Relaxed surfaces of BaPd5As3 (Cmcm)

Miller indices refer to the conventional cell with roughly a = 4.0 Å, b = 13.3 Å, c = 13.1 Å. A slab's termination, or an adsorbate's site, needn't be the most stable one. Unless it was free, the lattice is the bulk crystal's, which may come from another functional.

A (001) slab (12 As, 4 Ba and 20 Pd atoms), relaxed in RPBE:
36
Lattice="6.9859 0 0 -2.388 7.812 0 0 0 28.9826" pbc="T T F"
As 0.172 4.288 8.125
Ba 3.67 3.316 8.243
Pd 0.15 2.158 9.307
Pd -1.061 6.059 9.294
Pd 1.377 4.711 10.393
Pd 2.601 0.805 10.597
As 4.951 1.429 10.632
As 3.721 5.482 10.662
Pd 0.012 0 11.193
Pd 5.786 3.882 11.245
As 0.931 2.432 11.659
As -0.283 6.312 11.665
Pd 3.217 3.212 12.138
Pd 2.058 6.969 12.164
Pd 5.638 1.715 13.084
Pd 4.531 5.656 13.12
Ba 2.002 0.618 14.487
As 4.297 3.447 14.485
Ba 0.808 4.524 14.496
As 3.103 7.353 14.498
Pd 5.725 1.75 15.863
Pd 4.444 5.621 15.898
Pd 3.252 3.063 16.819
Pd 2.023 7.118 16.844
As 0.911 2.406 17.317
As -0.263 6.338 17.323
Pd 4.592 7.788 17.738
Pd -1.182 3.906 17.79
As 4.915 1.576 18.32
Pd 1.407 4.711 18.385
As 3.757 5.335 18.35
Pd 2.571 0.805 18.59
Pd 0.133 2.153 19.688
Pd -1.044 6.064 19.676
Ba 2.476 7.222 20.739
As 1.366 0.382 20.857

A (001) slab with O added as an adsorbate (12 As, 4 Ba, 1 O and 20 Pd atoms), relaxed in RPBE with the first 20 atoms held:
37
Lattice="6.9859 0 0 -2.388 7.812 0 0 0 28.9826" pbc="T T F"
As 0.172 4.288 6.875
Ba 3.67 3.316 6.993
Pd -1.061 6.059 8.044
Pd 0.15 2.158 8.057
Pd 1.377 4.711 9.143
Pd 2.601 0.805 9.347
As 4.951 1.429 9.382
As 3.721 5.482 9.412
Pd 0.012 0 9.943
Pd 5.786 3.882 9.995
As 0.931 2.432 10.409
As -0.283 6.312 10.415
Pd 3.217 3.212 10.888
Pd 2.058 6.969 10.914
Pd 5.638 1.715 11.834
Pd 4.531 5.656 11.87
Ba 2.002 0.618 13.237
As 4.297 3.447 13.235
Ba 0.808 4.524 13.246
As 3.103 7.353 13.248
Pd 5.679 1.758 14.613
Pd 4.439 5.614 14.648
Pd 3.303 3.099 15.626
Pd 2.076 7.104 15.604
As 0.961 2.431 16.05
As -0.233 6.342 16.02
Pd 0.044 0.014 16.429
Pd -1.135 3.922 16.566
As 4.976 1.568 17.083
As 3.804 5.391 17.125
Pd 1.463 4.74 17.159
Pd 2.614 0.779 17.28
Pd 0.346 2.272 18.433
Pd -0.892 6.099 18.392
As 1.413 0.394 19.64
Ba 2.448 7.346 19.689
O 2.849 0.575 20.646

A (001) slab with O added as an adsorbate (12 As, 4 Ba, 1 O and 20 Pd atoms), relaxed in RPBE with the first 20 atoms held:
37
Lattice="6.9859 0 0 -2.388 7.812 0 0 0 28.9826" pbc="T T F"
As 0.172 4.288 6.875
Ba 3.67 3.316 6.993
Pd -1.061 6.059 8.044
Pd 0.15 2.158 8.057
Pd 1.377 4.711 9.143
Pd 2.601 0.805 9.347
As 4.951 1.429 9.382
As 3.721 5.482 9.412
Pd 0.012 0 9.943
Pd 5.786 3.882 9.995
As 0.931 2.432 10.409
As -0.283 6.312 10.415
Pd 3.217 3.212 10.888
Pd 2.058 6.969 10.914
Pd 5.638 1.715 11.834
Pd 4.531 5.656 11.87
Ba 2.002 0.618 13.237
As 4.297 3.447 13.235
Ba 0.808 4.524 13.246
As 3.103 7.353 13.248
Pd 5.68 1.743 14.627
Pd 4.453 5.624 14.633
Pd 3.278 3.097 15.589
Pd 2.059 7.091 15.624
As 0.934 2.427 16.017
As -0.246 6.327 16.069
Pd 0.008 0.01 16.491
Pd -1.165 3.926 16.577
As 3.755 5.361 17.039
As 4.933 1.585 17.114
Pd 1.428 4.688 17.156
Pd 2.588 0.855 17.287
Pd 0.22 2.202 18.421
Pd -0.917 6.233 18.411
Ba 2.65 7.15 19.591
As 1.441 0.541 19.749
O -2.05 7.105 20.477
